Relaxed structures from a DFT study of the hcp Ru(0001) / about 10 Å of melt-quenched Ta2ON / hcp Ru(0001) junction

They can include metastable forms and reference structures, such as a clean host or a free molecule. Learned potentials proposed many of the starting structures, and made any amorphous part.

One of the parted halves (N3O4Ru60Ta8), relaxed in r2SCAN with the first 24 atoms held:
75
Lattice="9.3681 0 0 -4.6841 8.1131 0 0 0 43" pbc="T T F"
Ru 3.123 0 6.5
Ru 7.807 0 6.5
Ru 0.781 1.352 6.5
Ru 5.465 1.352 6.5
Ru -1.561 2.704 6.5
Ru 3.123 2.704 6.5
Ru 0.781 4.057 6.5
Ru 5.465 4.057 6.5
Ru -1.561 5.409 6.5
Ru 3.123 5.409 6.5
Ru -3.903 6.761 6.5
Ru 0.781 6.761 6.5
Ru 0 0 8.631
Ru 4.684 0 8.631
Ru 2.342 1.352 8.631
Ru 7.026 1.352 8.631
Ru 0 2.704 8.631
Ru 4.684 2.704 8.631
Ru -2.342 4.057 8.631
Ru 2.342 4.057 8.631
Ru 0 5.409 8.631
Ru 4.684 5.409 8.631
Ru -2.342 6.761 8.631
Ru 2.342 6.761 8.631
Ru 0.772 1.341 10.75
Ru 5.463 4.051 10.74
Ru 0.782 6.76 10.748
Ru 3.122 0.012 10.765
Ru 5.47 1.351 10.762
Ru -1.552 2.701 10.76
Ru 3.114 2.704 10.768
Ru 0.773 4.061 10.768
Ru -1.557 5.411 10.76
Ru 3.112 5.416 10.763
Ru 5.449 6.768 10.76
Ru 3.118 8.104 10.775
Ru -2.34 4.053 12.836
Ru -2.359 6.78 12.833
Ru 9.337 0.004 12.919
Ru 2.319 1.37 12.885
Ru 7.032 1.352 12.872
Ru 0.02 2.675 12.887
Ru 4.665 2.688 12.869
Ru 2.332 4.052 12.864
Ru 0.014 5.437 12.911
Ru 4.693 5.392 12.851
Ru 2.319 6.779 12.939
Ru 0.029 8.107 12.852
Ru 3.211 0.102 14.936
Ru 5.461 1.357 15.041
Ru -1.522 2.762 15.009
Ru 0.732 4.014 14.999
Ru 5.522 4.01 14.956
Ru -1.577 5.414 14.955
Ru 3.141 5.364 14.964
Ru 5.413 6.72 15.012
Ru 0.816 1.313 15.066
Ru 7.741 0.01 15.197
Ru 3.106 2.736 15.205
Ru 0.765 6.713 15.161
N 3.139 4.13 16.731
Ta -2.3 7.093 16.898
Ta 5.045 4.815 17.207
Ta 6.973 1.901 17.279
Ta -1.141 4.581 17.284
Ta 1.912 5.593 17.294
Ta 4.309 7.857 17.283
Ta 4.006 1.248 17.364
Ta 1.038 2.562 17.412
N -0.547 1.524 18.115
O 6.549 3.776 18.093
N 0.604 4.452 18.211
O 3.592 6.264 18.204
O 5.599 1.042 18.372
O 2.572 1.951 18.416

One of the parted halves (N12O11Ru60Ta22), relaxed in r2SCAN with the first 24 atoms held:
105
Lattice="9.3681 0 0 -4.6841 8.1131 0 0 0 43" pbc="T T F"
Ru 2.098 1.061 33.76
Ru 6.782 1.061 33.76
Ru -0.244 2.413 33.76
Ru 4.44 2.413 33.76
Ru 2.098 3.765 33.76
Ru 6.782 3.765 33.76
Ru -0.244 5.117 33.76
Ru 4.44 5.117 33.76
Ru -2.586 6.47 33.76
Ru 2.098 6.47 33.76
Ru -0.244 7.822 33.76
Ru 4.44 7.822 33.76
Ru 3.659 1.061 35.891
Ru 8.343 1.061 35.891
Ru 1.317 2.413 35.891
Ru 6.001 2.413 35.891
Ru -1.025 3.765 35.891
Ru 3.659 3.765 35.891
Ru 1.317 5.117 35.891
Ru 6.001 5.117 35.891
Ru -1.025 6.47 35.891
Ru 3.659 6.47 35.891
Ru -3.367 7.822 35.891
Ru 1.317 7.822 35.891
O -1.372 6.87 18.498
O 1.541 2.301 19.307
O 4.314 3.984 19.312
N 4.413 7.685 19.315
Ta -0.226 5.853 19.702
Ta -2.933 7.065 19.732
Ta -0.229 2.945 19.806
Ta 6.376 4.285 19.754
N 1.701 6.476 19.92
Ta 7.542 0.353 20.13
Ta 3.837 5.814 20.129
Ta 2.938 2.988 20.427
O -1.234 4.349 20.969
O -1.223 6.966 20.977
N 5.683 5.835 21.17
N -0.967 1.801 21.292
N 5.799 3.137 21.335
O 1.577 0.254 21.446
O 5.946 0.23 21.654
N 3.027 4.7 21.672
O 3.514 7.285 21.696
Ta 4.778 1.592 22.278
Ta 1.853 6.373 22.369
Ta 5.037 4.559 22.582
Ta 0.382 1.159 22.744
Ta 7.518 3.135 22.727
Ta -2.066 7.181 22.791
Ta 2.063 3.468 23.095
O -0.047 6.418 23.102
N 0.075 3.343 23.33
N -2.332 5.164 23.465
N 5.764 2.702 23.707
N 3.824 0.677 23.826
O 8.02 1.4 23.933
N -3.852 7.572 23.909
N 2.322 6.999 24.222
O 4.588 4.855 24.538
Ta -0.538 5.083 24.681
Ta 2.155 0.805 25.126
Ta 4.309 2.683 25.087
Ta 0.416 7.572 25.054
Ta 2.606 5.147 25.211
Ta 3.837 7.949 25.211
Ta -0.166 2.541 25.343
Ta -3.278 6.02 25.271
Ru -1.047 6.447 27.093
Ru 3.716 1.057 27.299
Ru 1.43 2.414 27.313
Ru -1.089 3.82 27.342
Ru 1.261 5.129 27.285
Ru 6.009 2.413 27.37
Ru 3.672 3.794 27.442
Ru 3.678 6.426 27.388
Ru -3.403 7.81 27.364
Ru 1.404 7.844 27.389
Ru 8.306 1.067 27.46
Ru 5.987 5.058 27.525
Ru 2.115 1.057 29.46
Ru 6.769 1.067 29.544
Ru -0.214 2.441 29.487
Ru 4.458 2.394 29.491
Ru 2.088 3.786 29.506
Ru -0.262 5.126 29.504
Ru -2.566 6.483 29.509
Ru 2.079 6.457 29.492
Ru -0.24 7.798 29.46
Ru 4.449 7.824 29.525
Ru 6.795 3.726 29.563
Ru 4.447 5.118 29.564
Ru 3.66 1.051 31.618
Ru 8.354 1.066 31.627
Ru 1.331 2.406 31.624
Ru 5.996 2.405 31.646
Ru -1.009 3.77 31.631
Ru 3.656 3.751 31.632
Ru 1.306 5.114 31.631
Ru 6.006 5.12 31.638
Ru -1.02 6.474 31.616
Ru 3.654 6.479 31.636
Ru -3.359 7.831 31.631
Ru 1.312 7.815 31.63
